Relaxed structures from a DFT study of these cases:
- an O vacancy with added S near the interface of amorphous HfO2 on amorphous In2O3
- an O vacancy near the interface of amorphous HfO2 on amorphous In2O3

They can include metastable forms and reference structures, such as a clean host or a free molecule. Learned potentials proposed many of the starting structures, and made any amorphous part.

A periodic cell (Hf40In52O157S), relaxed in r2SCAN:
250
Lattice="11 0 0 0 11 0 0 0 26.2338" pbc="T T T"
O 10.87 9.508 0.034
Hf 7.706 8.157 0.237
Hf 5.564 5.496 0.331
O 9.504 7.174 0.294
O 5.811 9.484 0.278
O 10.951 4.588 0.438
O 3.867 6.458 0.537
In 9.807 0.245 0.626
O 1.061 0.847 0.572
In 1.773 5.711 0.626
O 7.71 0.882 0.741
O 2.704 3.695 0.996
O 2.775 9.7 1.126
In 5.716 0.359 1.402
In 0.752 2.914 1.409
In 4.29 8.304 1.403
O 3.772 1.291 1.603
O 6.499 7.197 1.649
O 8.663 9.383 1.679
O 9.902 1.989 1.872
In 10.725 8.375 1.928
In 7.932 2.882 2.038
O 5.572 4.636 2.111
O 1.509 7.297 2.1
In 2.126 0.173 2.464
O 6.095 2.052 2.617
In 4.182 3.097 2.693
O 1.034 4.797 2.873
O 8.244 4.718 3.086
O 0.214 10.215 3.122
O 5.662 10.196 3.244
O 1.371 1.977 3.287
In 6.49 5.978 3.449
O 4.269 7.53 3.386
In 7.527 9.209 3.369
In 10.165 5.365 3.587
O 9.964 7.471 3.707
In 2.374 6.481 3.795
In 10.294 1.406 3.9
O 8.265 1.975 4.042
O 3.498 4.551 4.168
In 6.36 0.974 4.534
O 7.141 7.609 4.529
O 2.735 10.586 4.49
O 4.357 2.035 4.619
O 10.427 3.435 4.696
In 1.571 3.635 4.652
In 4.289 9.081 4.84
O 7.928 10.444 4.984
In 0.86 9.665 5.117
O 2.273 8.078 5.287
In 8.329 3.616 5.429
O 6.427 5.052 5.394
O 1.265 5.622 5.544
In 8.967 7.546 5.642
O 10.694 0.484 5.704
O 9.257 5.521 5.674
In 4.815 3.755 5.781
In 3.251 0.899 6.119
O 6.73 2.436 6.137
O 5.183 10.747 6.145
O 1.856 2.567 6.416
O 10.397 8.89 6.476
O 4.66 7.969 6.621
In 8.989 10.52 6.727
In 10.776 4.992 7.025
In 2.668 6.742 6.967
In 6.055 6.372 7.105
O 4.214 5.23 7.219
O 7.625 7.969 7.204
O 4.268 2.374 7.4
O 9.694 3.131 7.383
In 0.343 1.592 7.496
O 1.895 10.859 7.505
In 6.062 1.362 7.749
In 5.752 9.326 7.928
O 1.622 5.014 8.086
O 7.432 10.765 8.217
O 10.151 6.536 8.326
O 10.176 0.094 8.396
In 2.989 3.574 8.499
O 7.362 5.179 8.526
O 1.763 7.689 8.562
In 0.348 9.188 8.555
O 4.673 0.008 8.855
O 5.909 7.53 9.045
In 8.284 7.166 9.081
O 1.556 2.113 9.304
In 8.78 3.53 9.293
O 6.694 2.441 9.42
In 2.64 0.269 9.531
In 0.816 6.036 9.695
O 9.53 8.911 9.698
In 6.08 4.439 10.046
O 10.541 4.364 9.956
In 8.765 10.949 10.079
O 4.099 4.033 10.156
O 1.377 9.888 10.381
O 9.538 1.863 10.553
In 5.528 0.841 10.657
O 6.023 9.754 10.861
In 0.438 2.817 11.061
In 5.425 7.756 11.084
O 7.874 4.247 11.224
O 7.914 7.267 11.168
O 3.61 1.034 11.292
O 3.399 7.193 11.255
O 0.482 7.081 11.429
O 1.715 4.624 11.474
O 7.259 0.92 11.681
O 5.712 5.73 11.688
In 9.737 8.171 11.745
In 1.974 8.56 11.871
In 3.67 5.199 11.97
O 8.94 10.059 12.115
In 8.368 2.571 12.346
In 7.635 5.831 12.709
In 6.922 9.918 12.723
O 1.051 1.631 12.77
O 10.251 3.63 12.839
In 0.282 5.399 12.867
In 3.064 2.094 13.018
O 4.459 3.556 13.157
O 5.846 8.186 13.182
O 0.243 9.037 13.277
O 9.545 6.712 13.376
O 3.161 9.024 13.534
In 10.012 10.672 13.812
O 9.298 1.598 13.988
O 7.168 3.388 14.009
O 1.575 3.959 14.247
O 4.079 5.959 14.218
O 0.981 6.446 14.534
Hf 0.179 2.571 14.555
S 6.701 0.261 14.69
O 3.452 0.938 14.68
O 6.905 5.858 14.654
Hf 4.498 7.979 14.729
In 2.074 10.302 14.726
Hf 5.425 4.256 14.827
Hf 10.505 7.742 15.03
O 8.98 9.175 14.972
O 0.421 0.478 15.175
Hf 2.461 5.42 15.527
Hf 8.008 2.363 15.593
O 9.703 3.667 15.617
O 1.041 8.785 15.805
O 6.067 8.286 15.92
O 3.593 3.787 15.966
O 3.718 9.722 16.133
Hf 4.694 0.535 16.258
O 5.956 2.662 16.256
O 9.351 6.512 16.291
O 3.267 7.166 16.305
O 9.076 0.921 16.545
Hf 7.191 6.814 16.465
O 0.898 2.416 16.584
Hf 8.158 10.107 16.648
O 5.685 5.378 16.722
Hf 9.441 4.726 17.305
O 10.136 9.805 17.326
O 1.687 5.05 17.364
Hf 2.281 8.548 17.392
O 6.178 10.668 17.404
Hf 0.054 0.715 17.465
O 8.062 3.28 17.493
O 3.612 1.214 17.728
Hf 2.519 3.106 17.676
O 7.973 8.369 17.76
O 1.591 10.436 17.914
Hf 6.228 4.005 18.006
O 7.668 5.637 18.248
O 0.662 7.478 18.157
O 4.379 3.478 18.57
O 10.603 4.448 18.835
Hf 10.024 8.585 18.922
O 8.267 10.523 18.871
O 1.437 1.665 19.002
O 10.027 1.563 19.068
Hf 6.46 9.722 19.147
O 3.192 9.029 19.23
Hf 2.873 0.153 19.438
Hf 1.199 5.821 19.388
O 5.838 7.841 19.383
O 3.14 6.245 19.593
O 2.101 3.888 19.655
O 4.924 10.802 19.912
O 9.042 7.174 19.957
O 6.133 4.479 20.097
Hf 0.202 2.925 20.164
Hf 7.14 6.409 20.221
O 10.437 9.925 20.326
Hf 8.876 0.623 20.454
Hf 4.07 3.684 20.536
Hf 4.009 7.647 20.542
O 7.159 1.82 20.637
O 0.467 7.469 20.634
O 3.614 1.73 20.843
O 7.09 10.235 21.116
O 0.276 4.936 21.206
O 1.893 10.746 21.25
O 8.409 5.144 21.336
O 9.544 2.507 21.369
O 5.473 6.651 21.528
Hf 5.592 0.798 21.582
Hf 0.827 9.101 21.79
Hf 7.421 3.506 21.862
Hf 9.877 6.537 21.868
O 1.055 2.475 22.021
O 3.175 4.737 21.995
O 7.783 7.608 22.024
O 2.761 8.054 22.067
O 5.343 2.874 22.182
O 9.27 0.141 22.409
O 9.993 8.532 22.678
O 4.224 10.911 22.745
Hf 2.452 1.078 22.845
Hf 8.017 9.565 22.904
Hf 1.302 4.456 23.039
O 6.443 4.793 23.237
O 0.641 6.479 23.217
Hf 10.208 1.793 23.3
Hf 6.475 6.812 23.398
O 6.748 0.341 23.545
O 8.193 2.793 23.542
Hf 4.419 4.41 23.631
O 6.141 8.84 23.674
O 0.788 0.593 23.835
O 2.969 2.834 23.833
O 9.199 6.287 23.924
O 1.146 9.037 23.859
O 10.738 3.664 24.025
O 4.547 6.447 23.989
Hf 2.607 7.309 24.044
O 2.483 5.233 24.522
Hf 5.01 10.31 24.559
Hf 10.453 7.876 24.718
O 8.568 9.034 24.826
O 3.124 0.445 24.874
O 3.508 8.918 24.947
O 9.342 1.14 25.035
Hf 7.408 1.78 25.117
In 9.381 4.744 25.337
O 6.882 6.575 25.434
O 4.967 3.89 25.522
O 5.462 1.14 25.6
O 1.252 7.354 25.634
Hf 1.77 10.113 25.578
In 3.532 2.254 25.89
O 7.811 3.618 26.203

A periodic cell (Hf40In52O157S, charge +4), relaxed in r2SCAN:
250
Lattice="11 0 0 0 11 0 0 0 26.2338" pbc="T T T"
O 7.729 3.727 0.005
Hf 7.678 8.156 0.213
Hf 5.723 5.4 0.337
O 9.507 7.184 0.262
O 5.787 9.447 0.295
O 10.955 4.6 0.426
In 1.832 5.664 0.46
O 3.979 6.345 0.474
O 1.008 0.865 0.578
In 9.767 0.261 0.651
O 7.668 0.945 0.755
O 2.679 3.678 1.001
O 2.712 9.7 1.107
In 4.169 8.243 1.242
In 5.679 0.328 1.415
In 0.71 2.923 1.416
O 3.74 1.28 1.609
O 6.619 7.061 1.602
O 8.642 9.4 1.638
In 10.744 8.309 1.835
O 9.853 2.014 1.94
O 1.55 7.201 1.992
In 7.861 2.867 2.056
O 5.603 4.546 2.132
In 2.078 0.165 2.456
O 6.069 1.978 2.699
In 4.185 3.054 2.706
O 0.946 4.71 2.932
O 0.19 10.142 3.041
O 8.18 4.667 3.214
O 1.301 1.944 3.319
O 4.31 7.436 3.281
In 7.49 9.223 3.304
O 5.614 10.181 3.281
In 6.285 6.031 3.454
In 10.112 5.358 3.596
In 2.373 6.385 3.688
O 10.026 7.466 3.701
In 10.252 1.467 3.973
O 8.219 1.967 4.134
O 3.497 4.501 4.171
O 7.094 7.627 4.472
O 2.673 10.539 4.496
In 6.326 0.927 4.617
In 1.588 3.573 4.65
O 4.324 1.988 4.69
In 4.248 9.016 4.739
O 10.402 3.449 4.955
In 0.781 9.527 4.972
O 7.891 10.386 4.989
O 2.265 8.005 5.151
In 8.113 3.723 5.303
O 6.302 5.043 5.403
O 1.292 5.579 5.524
In 8.89 7.575 5.561
O 10.734 0.456 5.715
O 9.17 5.551 5.727
In 4.757 3.666 5.866
In 3.212 0.827 6.125
O 5.109 10.662 6.156
O 6.68 2.424 6.283
O 1.883 2.551 6.46
O 10.359 8.858 6.459
O 4.609 7.849 6.554
In 9.016 10.565 6.671
In 10.772 4.805 6.826
In 2.651 6.682 6.846
In 5.984 6.285 7.161
O 7.561 7.872 7.169
O 4.14 5.135 7.296
In 0.361 1.591 7.539
O 4.215 2.259 7.568
O 1.898 10.86 7.596
In 5.734 9.309 7.74
O 9.867 3.122 7.764
In 6.053 1.374 7.969
O 1.506 4.944 8.084
O 7.443 10.749 8.155
O 10.163 0.098 8.417
O 1.609 7.663 8.351
In 0.442 9.343 8.459
In 2.937 3.575 8.555
O 9.825 5.962 8.601
O 7.165 5.106 8.652
O 4.751 10.807 9.03
In 8.156 7.214 9.08
O 5.912 7.66 9.054
O 1.546 2.058 9.43
In 9.09 4.064 9.448
In 0.728 6.162 9.515
In 2.728 0.25 9.551
O 9.623 8.782 9.577
O 6.457 2.163 9.88
In 8.706 10.815 9.972
In 6 4.223 10.172
O 3.905 4.113 10.311
O 1.411 9.856 10.37
O 10.944 4.437 10.584
O 9.347 1.785 10.707
In 5.542 0.573 10.936
O 6.648 9.852 11.044
In 0.341 2.452 11.15
In 5.526 7.838 11.052
O 3.489 7.232 11.25
O 7.941 7.382 11.21
O 7.979 4.291 11.263
O 3.587 0.852 11.413
O 0.634 7.018 11.378
O 5.78 5.742 11.616
In 9.885 8.21 11.612
In 2.068 8.587 11.878
O 9.09 10.169 12.014
In 3.784 5.314 12.112
In 8.35 2.606 12.444
O 1.897 4.207 12.626
In 0.024 5.385 12.634
O 6.592 1.277 12.706
In 7.596 5.901 12.707
O 1.017 1.419 12.857
In 3.154 2.086 12.999
O 10.288 3.528 12.997
O 5.826 8.102 13.128
In 7.371 9.419 13.066
O 4.582 3.563 13.185
O 0.291 8.938 13.203
O 9.521 6.779 13.272
O 3.217 9.084 13.552
In 10.291 10.746 13.602
O 9.297 1.531 14.041
O 7.263 3.461 14.127
O 1.857 3.774 14.058
S 6.54 0.482 14.162
O 4.07 6.027 14.208
O 0.844 6.2 14.49
Hf 0.142 2.493 14.609
O 6.872 5.914 14.635
O 3.444 1.031 14.729
O 8.957 9.233 14.737
Hf 4.525 8.069 14.778
In 2.175 10.342 14.837
Hf 5.45 4.29 14.861
Hf 10.569 7.715 14.955
O 0.437 0.434 15.224
Hf 2.475 5.535 15.553
Hf 8.028 2.364 15.678
O 9.727 3.622 15.679
O 6.253 8.418 15.74
O 1.134 8.691 15.721
O 3.569 3.887 15.952
O 3.827 9.753 16.134
O 5.928 2.635 16.249
O 9.331 6.528 16.199
Hf 4.747 0.699 16.254
O 3.345 7.2 16.322
Hf 7.216 6.846 16.448
O 9.092 0.904 16.542
O 0.948 2.445 16.527
Hf 8.295 10.045 16.589
O 5.703 5.417 16.727
O 6.363 10.777 17.135
O 10.203 9.765 17.238
Hf 9.432 4.771 17.311
O 1.664 5.108 17.331
Hf 2.299 8.559 17.448
Hf 0.08 0.737 17.472
O 8.045 3.308 17.517
O 3.606 1.274 17.675
Hf 2.518 3.179 17.688
O 8.011 8.375 17.696
O 1.627 10.46 17.844
Hf 6.234 4.061 18.053
O 0.668 7.524 18.131
O 7.692 5.685 18.23
O 4.378 3.516 18.552
O 10.607 4.488 18.806
O 8.333 10.497 18.831
Hf 10.037 8.628 18.946
O 10.032 1.6 19.044
O 1.442 1.712 18.953
Hf 6.473 9.823 19.047
O 3.243 9.13 19.203
O 5.869 7.957 19.332
Hf 2.891 0.219 19.429
Hf 1.185 5.873 19.398
O 3.107 6.384 19.481
O 2.105 3.949 19.633
O 4.979 10.957 19.763
O 9.031 7.244 19.942
O 6.12 4.54 20.078
Hf 0.191 2.965 20.163
Hf 7.14 6.483 20.221
O 10.469 10.001 20.293
Hf 8.867 0.667 20.441
Hf 4.077 3.712 20.539
Hf 4.015 7.715 20.508
O 7.164 1.875 20.605
O 0.441 7.528 20.589
O 3.604 1.763 20.817
O 7.08 10.276 21.041
O 0.264 4.969 21.177
O 1.897 10.795 21.208
O 8.407 5.185 21.291
O 9.539 2.54 21.36
O 5.463 6.712 21.453
Hf 5.597 0.844 21.551
Hf 0.824 9.155 21.768
Hf 7.426 3.554 21.859
Hf 9.869 6.573 21.865
O 1.054 2.514 21.992
O 3.168 4.779 21.959
O 7.768 7.632 22.013
O 2.748 8.122 22.003
O 5.342 2.904 22.15
O 9.244 0.181 22.387
O 9.983 8.574 22.642
O 4.217 10.942 22.7
Hf 2.437 1.116 22.829
Hf 8 9.599 22.883
Hf 1.292 4.478 23.014
O 0.671 6.525 23.15
O 6.41 4.85 23.181
Hf 10.181 1.827 23.313
Hf 6.412 6.87 23.368
O 6.729 0.401 23.514
O 8.171 2.858 23.556
Hf 4.403 4.446 23.621
O 6.111 8.898 23.622
O 0.764 0.634 23.815
O 2.953 2.871 23.805
O 1.145 9.088 23.822
O 9.247 6.306 23.902
O 4.487 6.499 23.873
O 10.732 3.7 24.006
Hf 2.582 7.356 23.98
O 2.469 5.262 24.51
Hf 4.98 10.343 24.526
Hf 10.441 7.918 24.686
O 3.1 0.473 24.843
O 8.539 9.04 24.785
O 3.494 8.935 24.953
O 9.302 1.187 25.052
Hf 7.366 1.821 25.112
In 9.376 4.784 25.343
O 6.87 6.598 25.359
O 4.987 3.862 25.477
O 5.441 1.119 25.613
O 1.247 7.388 25.589
Hf 1.729 10.152 25.556
In 3.521 2.268 25.88
O 10.835 9.532 26.224

A periodic cell (Hf40In52O157S, charge +3, net moment 1 μB), relaxed in r2SCAN:
250
Lattice="11 0 0 0 11 0 0 0 26.2338" pbc="T T T"
O 7.738 3.72 0.007
Hf 7.689 8.155 0.212
Hf 5.723 5.405 0.337
O 9.515 7.186 0.265
O 5.795 9.447 0.299
O 10.957 4.6 0.426
In 1.836 5.665 0.466
O 3.982 6.351 0.481
O 1.017 0.865 0.58
In 9.778 0.259 0.656
O 7.677 0.941 0.759
O 2.684 3.678 1
O 2.723 9.702 1.108
In 4.181 8.246 1.257
In 5.687 0.329 1.419
In 0.717 2.924 1.417
O 3.748 1.28 1.611
O 6.622 7.065 1.604
O 8.647 9.402 1.639
In 10.752 8.311 1.838
O 9.86 2.012 1.943
O 1.559 7.206 1.995
In 7.868 2.867 2.06
O 5.61 4.549 2.131
In 2.085 0.166 2.459
O 6.077 1.979 2.702
In 4.193 3.054 2.708
O 0.956 4.716 2.923
O 0.198 10.144 3.043
O 8.187 4.668 3.208
O 1.31 1.946 3.316
O 4.316 7.447 3.291
In 7.497 9.227 3.309
O 5.62 10.185 3.284
In 6.316 6.022 3.456
In 10.119 5.359 3.59
In 2.383 6.393 3.695
O 10.027 7.467 3.694
In 10.258 1.471 3.977
O 8.224 1.974 4.139
O 3.506 4.503 4.163
O 7.104 7.628 4.471
O 2.676 10.55 4.503
In 6.331 0.93 4.63
In 1.597 3.579 4.646
O 4.331 1.99 4.69
In 4.254 9.025 4.754
O 10.414 3.454 4.934
In 0.785 9.541 4.982
O 7.899 10.396 4.987
O 2.269 8.016 5.156
In 8.132 3.716 5.327
O 6.323 5.043 5.408
O 1.302 5.588 5.513
In 8.899 7.577 5.567
O 10.733 0.461 5.718
O 9.184 5.554 5.699
In 4.772 3.671 5.862
In 3.215 0.836 6.141
O 5.104 10.661 6.163
O 6.691 2.417 6.297
O 1.88 2.559 6.455
O 10.363 8.865 6.457
O 4.608 7.868 6.574
In 9.012 10.562 6.683
In 10.781 4.824 6.82
In 2.649 6.696 6.855
In 5.987 6.301 7.168
O 7.566 7.884 7.164
O 4.141 5.154 7.258
In 0.355 1.606 7.548
O 4.223 2.27 7.552
O 1.901 10.886 7.618
O 9.838 3.133 7.711
In 5.715 9.331 7.776
In 6.053 1.389 8.005
O 1.509 4.962 8.079
O 7.437 10.75 8.161
O 10.155 0.106 8.417
O 1.602 7.673 8.355
In 2.946 3.592 8.539
O 9.828 5.993 8.535
In 0.455 9.365 8.48
O 7.184 5.12 8.638
In 8.173 7.238 9.077
O 5.932 7.675 9.065
O 4.736 10.841 9.062
O 1.529 2.104 9.412
In 9.074 4.074 9.412
In 0.704 6.167 9.513
In 2.715 0.308 9.596
O 9.64 8.79 9.589
O 6.477 2.155 9.906
In 8.7 10.838 9.991
O 3.992 4.176 10.205
In 6.047 4.236 10.186
O 1.424 9.877 10.381
O 10.838 4.481 10.54
O 9.376 1.79 10.709
In 5.497 0.615 11.001
In 5.559 7.846 11.076
O 6.629 9.893 11.066
In 0.375 2.545 11.17
O 3.524 7.26 11.242
O 7.951 7.39 11.212
O 7.978 4.282 11.254
O 3.548 0.996 11.44
O 0.665 7.019 11.378
O 5.804 5.756 11.64
In 9.901 8.192 11.628
In 2.083 8.586 11.872
O 9.096 10.162 12.012
O 1.972 4.137 12.142
In 3.78 5.307 12.056
In 8.38 2.611 12.443
O 6.617 1.285 12.728
In 0.187 5.341 12.662
In 7.652 5.883 12.707
O 0.932 1.377 12.861
In 3.026 2.266 13.046
O 10.3 3.541 12.995
O 5.834 8.136 13.148
In 7.388 9.444 13.082
O 4.608 3.596 13.182
O 0.296 8.963 13.192
O 9.581 6.739 13.257
O 3.215 9.097 13.548
In 10.369 10.83 13.507
O 9.269 1.534 14.054
O 7.28 3.482 14.13
S 6.546 0.499 14.183
O 4.074 6.023 14.201
O 1.748 3.721 14.306
O 0.91 6.272 14.458
O 6.901 5.938 14.628
O 3.451 1.066 14.694
Hf 0.131 2.515 14.67
O 8.95 9.219 14.734
Hf 5.471 4.311 14.841
Hf 4.51 8.059 14.77
In 2.177 10.381 14.806
Hf 10.574 7.737 14.93
O 0.435 0.443 15.248
Hf 2.48 5.48 15.527
Hf 8.024 2.371 15.682
O 9.712 3.646 15.692
O 1.126 8.728 15.713
O 6.215 8.408 15.768
O 3.621 3.872 15.984
O 3.81 9.773 16.124
Hf 4.734 0.713 16.227
O 9.354 6.547 16.211
O 5.943 2.646 16.255
O 3.325 7.194 16.308
Hf 7.222 6.859 16.439
O 9.093 0.916 16.563
O 0.898 2.432 16.622
Hf 8.307 10.058 16.565
O 5.714 5.436 16.721
O 6.361 10.783 17.117
O 10.196 9.754 17.236
Hf 9.432 4.788 17.324
O 1.677 5.095 17.33
Hf 2.299 8.567 17.409
Hf 0.072 0.726 17.498
O 8.047 3.321 17.533
O 3.596 1.264 17.669
Hf 2.522 3.165 17.693
O 7.998 8.399 17.7
O 1.617 10.455 17.873
Hf 6.23 4.069 18.038
O 0.685 7.518 18.131
O 7.692 5.7 18.232
O 4.389 3.493 18.566
O 10.611 4.497 18.82
O 8.333 10.518 18.832
Hf 10.049 8.618 18.935
O 1.45 1.694 19.001
Hf 6.484 9.823 19.019
O 10.031 1.609 19.065
O 3.248 9.108 19.191
O 5.878 7.958 19.343
Hf 2.895 0.205 19.424
Hf 1.205 5.866 19.388
O 3.136 6.341 19.517
O 2.11 3.939 19.637
O 4.986 10.951 19.756
O 9.042 7.24 19.941
O 6.128 4.541 20.077
Hf 0.198 2.965 20.168
Hf 7.146 6.482 20.215
O 10.477 9.99 20.287
Hf 8.869 0.665 20.446
Hf 4.086 3.713 20.54
Hf 4.025 7.711 20.503
O 7.172 1.874 20.616
O 0.455 7.517 20.59
O 3.619 1.758 20.826
O 7.083 10.275 21.043
O 0.277 4.967 21.187
O 1.912 10.782 21.219
O 8.414 5.185 21.296
O 9.544 2.543 21.375
Hf 5.598 0.839 21.537
O 5.473 6.708 21.461
Hf 0.834 9.146 21.763
Hf 7.435 3.553 21.862
Hf 9.88 6.569 21.859
O 1.06 2.508 22.002
O 3.172 4.769 21.972
O 7.777 7.633 22.014
O 2.76 8.116 22.007
O 5.351 2.905 22.153
O 9.257 0.175 22.391
O 9.993 8.569 22.641
O 4.233 10.94 22.706
Hf 2.448 1.11 22.829
Hf 8.006 9.597 22.88
Hf 1.3 4.476 23.018
O 6.422 4.845 23.191
O 0.678 6.523 23.158
Hf 10.193 1.823 23.315
Hf 6.423 6.866 23.365
O 6.745 0.392 23.527
O 8.181 2.858 23.565
Hf 4.413 4.441 23.624
O 6.12 8.892 23.629
O 0.777 0.63 23.823
O 2.964 2.864 23.812
O 1.153 9.084 23.822
O 9.255 6.302 23.902
O 4.498 6.493 23.881
O 10.742 3.694 24.014
Hf 2.593 7.353 23.982
O 2.476 5.26 24.516
Hf 4.992 10.342 24.529
Hf 10.45 7.913 24.683
O 3.112 0.469 24.847
O 8.549 9.036 24.785
O 3.502 8.933 24.952
O 9.315 1.183 25.057
Hf 7.377 1.812 25.113
In 9.379 4.773 25.337
O 6.88 6.597 25.362
O 4.99 3.864 25.484
O 5.449 1.12 25.618
O 1.256 7.389 25.592
Hf 1.738 10.148 25.553
In 3.527 2.265 25.882
O 10.844 9.531 26.226

A periodic cell (Hf40In52O157S), relaxed in r2SCAN:
250
Lattice="11 0 0 0 11 0 0 0 26.2338" pbc="T T T"
O 7.709 3.685 0.012
O 10.835 9.496 0.006
Hf 7.694 8.118 0.243
Hf 5.71 5.381 0.342
O 9.513 7.167 0.297
O 5.771 9.421 0.322
O 10.918 4.541 0.396
In 1.803 5.605 0.478
O 3.958 6.311 0.484
O 0.988 0.84 0.586
In 9.759 0.221 0.68
O 7.659 0.893 0.76
O 2.649 3.627 1.004
O 2.683 9.685 1.118
In 4.126 8.218 1.227
In 5.67 0.3 1.434
In 0.662 2.882 1.432
O 3.723 1.244 1.616
O 6.612 7.027 1.593
O 8.634 9.393 1.661
In 10.767 8.294 1.852
O 9.821 1.955 1.978
O 1.578 7.183 1.983
In 7.851 2.872 2.06
O 5.582 4.564 2.151
In 2.057 0.155 2.468
O 6.046 1.982 2.66
In 4.164 3.058 2.676
O 0.916 4.683 2.856
O 0.212 10.102 3.065
O 8.154 4.701 3.175
O 1.242 1.904 3.331
O 4.33 7.479 3.277
O 5.651 10.204 3.328
In 7.569 9.3 3.396
In 6.299 6.091 3.458
In 10.105 5.351 3.577
In 2.385 6.409 3.695
O 10.025 7.453 3.673
In 10.175 1.443 4.058
O 8.167 2.043 4.111
O 3.443 4.541 4.11
O 7.168 7.664 4.504
O 2.693 10.572 4.527
In 6.309 0.99 4.624
O 4.257 2.056 4.633
In 1.55 3.573 4.601
In 4.281 9.072 4.75
O 10.365 3.457 4.883
In 0.811 9.584 5.031
O 7.975 10.528 5.001
O 2.306 8.02 5.147
In 8.062 3.792 5.295
O 6.256 5.168 5.394
O 1.198 5.6 5.433
In 8.976 7.565 5.598
O 9.17 5.55 5.651
O 10.651 0.405 5.783
In 4.705 3.771 5.792
In 3.177 0.923 6.147
O 6.595 2.557 6.187
O 5.145 10.851 6.195
O 1.743 2.565 6.411
O 10.504 8.794 6.466
O 4.715 8.062 6.552
In 10.745 4.727 6.798
In 2.492 6.696 6.834
In 8.936 10.341 6.837
O 4.029 5.275 7.145
In 5.845 6.398 7.192
O 7.848 8.354 7.219
O 4.135 2.439 7.449
In 0.278 1.546 7.582
O 1.883 10.937 7.627
O 9.771 3.055 7.666
In 5.97 1.517 7.875
In 5.728 9.488 7.863
O 1.423 5.056 8.065
O 7.404 10.95 8.258
O 9.754 5.853 8.372
O 1.761 7.731 8.418
In 2.878 3.704 8.543
O 7.14 5.299 8.485
In 0.56 9.389 8.545
O 10.105 10.988 8.544
O 4.691 0.069 8.978
In 8.228 7.241 9.012
O 5.965 7.73 8.977
O 1.52 2.176 9.352
In 9.151 4.035 9.448
In 0.53 6.358 9.484
O 10.1 8.227 9.55
In 2.718 0.422 9.646
O 6.486 2.397 9.652
O 4.079 4.345 10.044
In 8.608 0.37 10.077
In 6.12 4.41 10.094
O 1.524 9.938 10.413
O 9.588 2.148 10.549
O 10.835 4.659 10.551
In 5.503 0.902 10.924
O 6.07 9.869 11.016
O 7.94 7.515 11.11
In 5.506 7.863 11.054
In 0.531 2.734 11.197
O 7.983 4.426 11.223
O 3.529 7.262 11.251
O 3.566 1.221 11.424
O 0.764 7.027 11.464
O 5.792 5.811 11.636
In 9.938 8.183 11.647
O 7.379 1.019 11.761
O 9.143 10.131 11.817
In 2.11 8.597 11.893
O 2.032 4.102 11.973
In 3.76 5.274 11.966
In 8.417 2.736 12.424
In 0.316 5.348 12.7
In 7.604 6.115 12.705
In 7.213 9.825 12.755
O 0.927 1.419 12.88
O 10.316 3.593 13.001
In 2.942 2.374 13.144
O 4.618 3.591 13.149
O 6.02 8.117 13.189
O 0.336 9.044 13.209
O 9.59 6.776 13.26
In 10.256 10.807 13.543
O 3.281 9.091 13.552
O 9.262 1.55 14.029
O 7.209 3.377 14.086
O 4.09 5.988 14.19
O 1.635 3.773 14.472
O 0.932 6.337 14.485
S 6.656 0.237 14.622
O 3.45 1.051 14.712
Hf 0.136 2.528 14.687
O 6.92 5.865 14.653
Hf 4.571 8 14.722
O 9.013 9.242 14.734
In 2.149 10.372 14.742
Hf 5.47 4.263 14.828
Hf 10.533 7.765 14.957
O 0.422 0.439 15.262
Hf 2.473 5.426 15.514
Hf 7.984 2.291 15.637
O 9.671 3.613 15.679
O 1.118 8.742 15.711
O 6.162 8.325 15.892
O 3.652 3.834 16.008
O 3.76 9.747 16.139
Hf 4.722 0.587 16.25
O 9.353 6.511 16.238
O 5.944 2.613 16.283
O 3.33 7.171 16.288
Hf 7.213 6.795 16.467
Hf 8.166 10.031 16.503
O 9.039 0.855 16.601
O 0.831 2.385 16.715
O 5.715 5.383 16.741
O 10.132 9.685 17.182
Hf 9.429 4.723 17.311
O 1.696 5.056 17.352
Hf 2.283 8.53 17.356
O 6.251 10.703 17.38
Hf 0.019 0.653 17.482
O 8.048 3.264 17.527
O 3.589 1.204 17.724
Hf 2.518 3.101 17.667
O 7.974 8.356 17.721
O 1.57 10.399 17.902
Hf 6.224 3.991 18.017
O 0.665 7.478 18.14
O 7.689 5.633 18.258
O 4.383 3.441 18.582
O 10.6 4.446 18.833
Hf 9.981 8.605 18.879
O 8.37 10.404 18.906
O 1.429 1.613 19.061
O 10.001 1.556 19.085
Hf 6.506 9.718 19.097
O 3.191 9.013 19.2
Hf 2.868 0.133 19.416
Hf 1.198 5.814 19.363
O 5.855 7.848 19.356
O 2.095 3.869 19.636
O 3.145 6.222 19.588
O 4.94 10.788 19.875
O 9.039 7.189 19.952
O 6.135 4.463 20.099
Hf 0.193 2.903 20.157
Hf 7.143 6.403 20.211
O 10.49 9.92 20.293
Hf 8.877 0.6 20.471
Hf 4.068 3.668 20.534
Hf 4.013 7.647 20.501
O 7.166 1.805 20.642
O 0.475 7.428 20.625
O 3.627 1.706 20.841
O 7.086 10.236 21.113
O 0.27 4.906 21.203
O 8.409 5.13 21.324
O 1.919 10.718 21.26
O 9.538 2.49 21.399
Hf 5.577 0.782 21.544
O 5.468 6.638 21.484
Hf 9.886 6.517 21.846
Hf 0.829 9.075 21.75
Hf 7.424 3.495 21.867
O 1.05 2.444 22.019
O 3.161 4.707 21.997
O 7.771 7.59 22.028
O 2.774 8.056 22.037
O 5.346 2.859 22.179
O 9.275 0.114 22.422
O 9.993 8.51 22.653
Hf 2.444 1.054 22.834
O 4.24 10.907 22.754
Hf 8.009 9.541 22.902
Hf 1.295 4.426 23.014
O 6.427 4.79 23.228
O 0.67 6.468 23.181
Hf 10.198 1.771 23.323
Hf 6.417 6.815 23.366
O 6.763 0.328 23.593
O 8.18 2.818 23.585
Hf 4.412 4.385 23.631
O 6.114 8.84 23.659
O 2.962 2.808 23.828
O 1.145 9.029 23.832
O 0.782 0.583 23.861
O 9.247 6.254 23.915
O 4.494 6.437 23.905
O 10.74 3.639 24.014
Hf 2.586 7.297 23.997
O 2.463 5.206 24.53
Hf 4.992 10.294 24.562
Hf 10.443 7.854 24.693
O 8.553 8.992 24.809
O 3.107 0.417 24.869
O 3.49 8.878 24.988
O 9.32 1.153 25.08
Hf 7.369 1.749 25.119
In 9.345 4.69 25.298
O 6.876 6.57 25.373
O 4.963 3.829 25.509
Hf 1.712 10.119 25.545
O 5.43 1.091 25.633
O 1.238 7.331 25.607
In 3.505 2.222 25.887
